Relaxed surfaces of Zn2Co4GaGe (R-3m)

Miller indices refer to the conventional cell with roughly a = 4.0 Å, c = 19.7 Å. A slab's termination, or an adsorbate's site, needn't be the most stable one. Unless it was free, the lattice is the bulk crystal's, which may come from another functional.

A (11-20) slab (40 Co, 10 Ga, 10 Ge and 20 Zn atoms), relaxed in r2SCAN:
80
Lattice="7.0078 0 0 -2.1109 13.1411 0 0 0 22.0271" pbc="T T F"
Zn 2.269 1.572 6.811
Zn 0.179 4.999 6.811
Zn 4.718 8.142 6.811
Zn 2.628 11.57 6.811
Ga 0 0 6.912
Ge 4.728 3.285 6.95
Ga 2.448 6.571 6.912
Ge 0.169 9.856 6.95
Co 4.636 0.889 7.021
Co 4.821 5.681 7.021
Co 0.076 7.46 7.021
Co 0.261 12.252 7.021
Co -0.025 2.527 7.066
Co 2.473 4.043 7.066
Co 2.424 9.098 7.066
Co 4.921 10.614 7.066
Ga 3.504 0 9.015
Co 1.166 0.849 8.984
Zn 5.847 1.612 9.036
Co 3.516 2.48 9.015
Ge 1.224 3.285 9.011
Co 5.94 4.09 9.015
Zn 3.61 4.958 9.036
Co 1.283 5.722 8.984
Ga -1.055 6.571 9.015
Co 3.614 7.419 8.984
Zn 1.287 8.183 9.036
Co -1.043 9.051 9.015
Ge 3.673 9.856 9.011
Co 1.381 10.661 9.015
Zn -0.95 11.529 9.036
Co 3.731 12.292 8.984
Ga 0 0 11.014
Co 4.675 0.859 11.014
Zn 2.339 1.591 11.014
Co 0.033 2.509 11.014
Ge 4.728 3.285 11.014
Co 2.415 4.061 11.014
Zn 0.109 4.98 11.014
Co 4.781 5.711 11.014
Ga 2.448 6.571 11.014
Co 0.116 7.43 11.014
Zn 4.788 8.161 11.014
Co 2.482 9.08 11.014
Ge 0.169 9.856 11.014
Co 4.864 10.632 11.014
Zn 2.557 11.55 11.014
Co 0.222 12.282 11.014
Ga 3.504 0 13.012
Co 1.166 0.849 13.043
Zn 5.847 1.612 12.991
Co 3.516 2.48 13.012
Ge 1.224 3.285 13.016
Co 5.94 4.09 13.012
Zn 3.61 4.958 12.991
Co 1.283 5.722 13.043
Ga -1.055 6.571 13.012
Co 3.614 7.419 13.043
Zn 1.287 8.183 12.991
Co -1.043 9.051 13.012
Ge 3.673 9.856 13.016
Co 1.381 10.661 13.012
Zn -0.95 11.529 12.991
Co 3.731 12.292 13.043
Co 4.636 0.889 15.006
Co -0.025 2.527 14.961
Co 2.473 4.043 14.961
Co 4.821 5.681 15.006
Co 0.076 7.46 15.006
Co 2.424 9.098 14.961
Co 4.921 10.614 14.961
Co 0.261 12.252 15.006
Ga 0 0 15.115
Ge 4.728 3.285 15.077
Ga 2.448 6.571 15.115
Ge 0.169 9.856 15.077
Zn 2.269 1.572 15.216
Zn 0.179 4.999 15.216
Zn 4.718 8.142 15.216
Zn 2.628 11.57 15.216

A (11-20) slab with H added as an adsorbate (40 Co, 10 Ga, 10 Ge, 1 H and 20 Zn atoms), relaxed in r2SCAN with the first 48 atoms held:
81
Lattice="7.0078 0 0 -2.1109 13.1411 0 0 0 22.0271" pbc="T T F"
Zn 2.269 1.572 5.561
Zn 0.179 4.999 5.561
Zn 4.718 8.142 5.561
Zn 2.628 11.57 5.561
Ga 0 0 5.662
Ge 4.728 3.285 5.7
Ga 2.448 6.571 5.662
Ge 0.169 9.856 5.7
Co 4.636 0.889 5.771
Co -0.025 2.527 5.816
Co 2.473 4.043 5.816
Co 4.821 5.681 5.771
Co 0.076 7.46 5.771
Co 2.424 9.098 5.816
Co 4.921 10.614 5.816
Co 0.261 12.252 5.771
Co 1.166 0.849 7.734
Co 1.283 5.722 7.734
Co 3.614 7.419 7.734
Co 3.731 12.292 7.734
Ga 3.504 0 7.765
Zn 5.847 1.612 7.786
Co 3.516 2.48 7.765
Ge 1.224 3.285 7.761
Co 5.94 4.09 7.765
Zn 3.61 4.958 7.786
Ga -1.055 6.571 7.765
Zn 1.287 8.183 7.786
Co -1.043 9.051 7.765
Ge 3.673 9.856 7.761
Co 1.381 10.661 7.765
Zn -0.95 11.529 7.786
Ga 0 0 9.764
Co 4.675 0.859 9.764
Zn 2.339 1.591 9.764
Co 0.033 2.509 9.764
Ge 4.728 3.285 9.764
Co 2.415 4.061 9.764
Zn 0.109 4.98 9.764
Co 4.781 5.711 9.764
Ga 2.448 6.571 9.764
Co 0.116 7.43 9.764
Zn 4.788 8.161 9.764
Co 2.482 9.08 9.764
Ge 0.169 9.856 9.764
Co 4.864 10.632 9.764
Zn 2.557 11.55 9.764
Co 0.222 12.282 9.764
Co 3.505 2.474 11.745
Zn 3.591 4.946 11.74
Ga -1.056 6.571 11.749
Zn 1.305 8.197 11.74
Co 1.392 10.667 11.746
Ga 3.503 0.001 11.773
Co 1.167 0.883 11.786
Zn 5.811 1.58 11.767
Ge 1.238 3.312 11.772
Co 5.936 4.082 11.775
Co 1.269 5.738 11.796
Co 3.627 7.404 11.796
Co -1.04 9.059 11.776
Ge 3.658 9.831 11.771
Zn -0.915 11.562 11.767
Co 3.729 12.259 11.787
Co -0.041 2.511 13.71
Co 2.464 4.064 13.727
Co 4.806 5.698 13.736
Co 0.09 7.444 13.736
Co 2.433 9.079 13.727
Co 4.936 10.632 13.71
Ga 0.001 0.001 13.832
Co 4.616 0.894 13.836
Ge 4.697 3.284 13.811
Ge 0.198 9.859 13.811
Co 0.279 12.25 13.836
Ga 2.448 6.572 13.863
Zn 2.25 1.612 13.952
Zn 0.159 4.987 13.963
Zn 4.737 8.155 13.963
Zn 2.647 11.532 13.958
H 1.416 13.113 14.752

A (11-20) slab with N added as an adsorbate (40 Co, 10 Ga, 10 Ge, 1 N and 20 Zn atoms, net moment 4.3 μB), relaxed in r2SCAN with the first 48 atoms held:
81
Lattice="7.0078 0 0 -2.1109 13.1411 0 0 0 22.0271" pbc="T T F"
Zn 2.269 1.572 5.561
Zn 0.179 4.999 5.561
Zn 4.718 8.142 5.561
Zn 2.628 11.57 5.561
Ga 0 0 5.662
Ge 4.728 3.285 5.7
Ga 2.448 6.571 5.662
Ge 0.169 9.856 5.7
Co 4.636 0.889 5.771
Co -0.025 2.527 5.816
Co 2.473 4.043 5.816
Co 4.821 5.681 5.771
Co 0.076 7.46 5.771
Co 2.424 9.098 5.816
Co 4.921 10.614 5.816
Co 0.261 12.252 5.771
Co 1.166 0.849 7.734
Co 1.283 5.722 7.734
Co 3.614 7.419 7.734
Co 3.731 12.292 7.734
Ga 3.504 0 7.765
Zn 5.847 1.612 7.786
Co 3.516 2.48 7.765
Ge 1.224 3.285 7.761
Co 5.94 4.09 7.765
Zn 3.61 4.958 7.786
Ga -1.055 6.571 7.765
Zn 1.287 8.183 7.786
Co -1.043 9.051 7.765
Ge 3.673 9.856 7.761
Co 1.381 10.661 7.765
Zn -0.95 11.529 7.786
Ga 0 0 9.764
Co 4.675 0.859 9.764
Zn 2.339 1.591 9.764
Co 0.033 2.509 9.764
Ge 4.728 3.285 9.764
Co 2.415 4.061 9.764
Zn 0.109 4.98 9.764
Co 4.781 5.711 9.764
Ga 2.448 6.571 9.764
Co 0.116 7.43 9.764
Zn 4.788 8.161 9.764
Co 2.482 9.08 9.764
Ge 0.169 9.856 9.764
Co 4.864 10.632 9.764
Zn 2.557 11.55 9.764
Co 0.222 12.282 9.764
Zn 5.874 1.605 11.733
Ge 1.214 3.293 11.692
Zn 3.585 4.958 11.724
Zn 1.285 8.177 11.746
Co 1.377 10.666 11.748
Zn -0.939 11.554 11.742
Ga 3.537 0 11.777
Co 3.525 2.494 11.793
Co 5.937 4.08 11.824
Co 1.235 5.699 11.837
Ga 5.923 6.566 11.771
Co 3.603 7.401 11.775
Co -1.045 9.053 11.759
Ge 3.659 9.843 11.76
Co 3.746 12.287 11.784
Co 1.217 0.9 11.854
Co 2.372 4.091 13.722
Co 2.427 9.102 13.701
Co 4.92 10.598 13.697
Co 4.749 0.887 13.756
Co 0.058 2.476 13.776
Co 4.711 5.663 13.759
Co 0.052 7.463 13.759
Ge 0.186 9.868 13.803
Co 0.278 12.253 13.767
Ge 4.731 3.276 13.863
Ga 2.412 6.614 13.865
Ga -2.083 13.106 13.871
Zn 4.699 8.128 13.962
Zn 2.639 11.559 13.979
Zn 2.412 1.541 14.075
Zn 0.048 5.034 14.068
N 1.245 3.27 14.763

A (11-20) slab with N added as an adsorbate (40 Co, 10 Ga, 10 Ge, 1 N and 20 Zn atoms), relaxed in r2SCAN with the first 48 atoms held:
81
Lattice="7.0078 0 0 -2.1109 13.1411 0 0 0 22.0271" pbc="T T F"
Zn 2.269 1.572 5.561
Zn 0.179 4.999 5.561
Zn 4.718 8.142 5.561
Zn 2.628 11.57 5.561
Ga 0 0 5.662
Ge 4.728 3.285 5.7
Ga 2.448 6.571 5.662
Ge 0.169 9.856 5.7
Co 4.636 0.889 5.771
Co -0.025 2.527 5.816
Co 2.473 4.043 5.816
Co 4.821 5.681 5.771
Co 0.076 7.46 5.771
Co 2.424 9.098 5.816
Co 4.921 10.614 5.816
Co 0.261 12.252 5.771
Co 1.166 0.849 7.734
Co 1.283 5.722 7.734
Co 3.614 7.419 7.734
Co 3.731 12.292 7.734
Ga 3.504 0 7.765
Zn 5.847 1.612 7.786
Co 3.516 2.48 7.765
Ge 1.224 3.285 7.761
Co 5.94 4.09 7.765
Zn 3.61 4.958 7.786
Ga -1.055 6.571 7.765
Zn 1.287 8.183 7.786
Co -1.043 9.051 7.765
Ge 3.673 9.856 7.761
Co 1.381 10.661 7.765
Zn -0.95 11.529 7.786
Ga 0 0 9.764
Co 4.675 0.859 9.764
Zn 2.339 1.591 9.764
Co 0.033 2.509 9.764
Ge 4.728 3.285 9.764
Co 2.415 4.061 9.764
Zn 0.109 4.98 9.764
Co 4.781 5.711 9.764
Ga 2.448 6.571 9.764
Co 0.116 7.43 9.764
Zn 4.788 8.161 9.764
Co 2.482 9.08 9.764
Ge 0.169 9.856 9.764
Co 4.864 10.632 9.764
Zn 2.557 11.55 9.764
Co 0.222 12.282 9.764
Ga 3.502 0.002 11.734
Zn 5.852 1.599 11.738
Zn 3.601 4.963 11.737
Zn 1.292 8.183 11.737
Zn -0.958 11.546 11.737
Co 1.199 0.87 11.827
Co 3.512 2.475 11.779
Ge 1.231 3.305 11.757
Co 5.923 4.078 11.765
Co 1.269 5.725 11.795
Ga 5.951 6.572 11.765
Co 3.624 7.42 11.795
Co -1.029 9.068 11.765
Ge 3.663 9.84 11.758
Co 1.382 10.671 11.78
Co 3.694 12.275 11.828
Co -0.01 2.534 13.719
Co 2.456 4.083 13.701
Co 2.434 9.067 13.703
Co 4.9 10.615 13.718
Co 4.671 0.863 13.775
Ge 4.693 3.274 13.811
Co 4.806 5.692 13.754
Co 0.085 7.456 13.753
Ge 0.196 9.874 13.811
Co 0.218 12.286 13.774
Ga 7.005 0.004 13.871
Ga 2.446 6.574 13.873
Zn 0.163 5.002 13.985
Zn 4.728 8.147 13.983
Zn 2.267 1.655 14.07
Zn 2.623 11.496 14.074
N 1.393 13.139 14.736

A (11-20) slab with N added as an adsorbate (40 Co, 10 Ga, 10 Ge, 1 N and 20 Zn atoms, net moment 7.3 μB), relaxed in r2SCAN with the first 48 atoms held:
81
Lattice="7.0078 0 0 -2.1109 13.1411 0 0 0 22.0271" pbc="T T F"
Zn 2.269 1.572 5.561
Zn 0.179 4.999 5.561
Zn 4.718 8.142 5.561
Zn 2.628 11.57 5.561
Ga 0 0 5.662
Ge 4.728 3.285 5.7
Ga 2.448 6.571 5.662
Ge 0.169 9.856 5.7
Co 4.636 0.889 5.771
Co -0.025 2.527 5.816
Co 2.473 4.043 5.816
Co 4.821 5.681 5.771
Co 0.076 7.46 5.771
Co 2.424 9.098 5.816
Co 4.921 10.614 5.816
Co 0.261 12.252 5.771
Co 1.166 0.849 7.734
Co 1.283 5.722 7.734
Co 3.614 7.419 7.734
Co 3.731 12.292 7.734
Ga 3.504 0 7.765
Zn 5.847 1.612 7.786
Co 3.516 2.48 7.765
Ge 1.224 3.285 7.761
Co 5.94 4.09 7.765
Zn 3.61 4.958 7.786
Ga -1.055 6.571 7.765
Zn 1.287 8.183 7.786
Co -1.043 9.051 7.765
Ge 3.673 9.856 7.761
Co 1.381 10.661 7.765
Zn -0.95 11.529 7.786
Ga 0 0 9.764
Co 4.675 0.859 9.764
Zn 2.339 1.591 9.764
Co 0.033 2.509 9.764
Ge 4.728 3.285 9.764
Co 2.415 4.061 9.764
Zn 0.109 4.98 9.764
Co 4.781 5.711 9.764
Ga 2.448 6.571 9.764
Co 0.116 7.43 9.764
Zn 4.788 8.161 9.764
Co 2.482 9.08 9.764
Ge 0.169 9.856 9.764
Co 4.864 10.632 9.764
Zn 2.557 11.55 9.764
Co 0.222 12.282 9.764
Zn 5.85 1.598 11.744
Zn 3.607 4.972 11.744
Zn 1.299 8.183 11.732
Ge 3.673 9.856 11.73
Zn -0.961 11.528 11.732
Ga 3.498 0.012 11.761
Co 1.174 0.857 11.785
Co 3.523 2.488 11.759
Ge 1.224 3.285 11.759
Co 5.934 4.082 11.759
Co 1.275 5.714 11.785
Ga -1.049 6.558 11.761
Co 3.631 7.446 11.84
Co -1.06 9.052 11.8
Co 1.397 10.66 11.8
Co 3.714 12.266 11.84
Co -0.018 2.536 13.704
Co 2.467 4.034 13.704
Co 0.111 7.466 13.728
Co 0.227 12.246 13.728
Co 4.646 0.862 13.763
Ge 4.728 3.285 13.81
Co 4.81 5.708 13.763
Co 2.414 9.02 13.771
Co 4.931 10.692 13.771
Ga 0.028 0.024 13.877
Ga 2.421 6.546 13.877
Ge 0.169 9.856 13.871
Zn 2.28 1.567 13.965
Zn 0.168 5.003 13.965
Zn 4.782 8.156 14.109
Zn 2.564 11.555 14.109
N 3.673 9.856 14.702
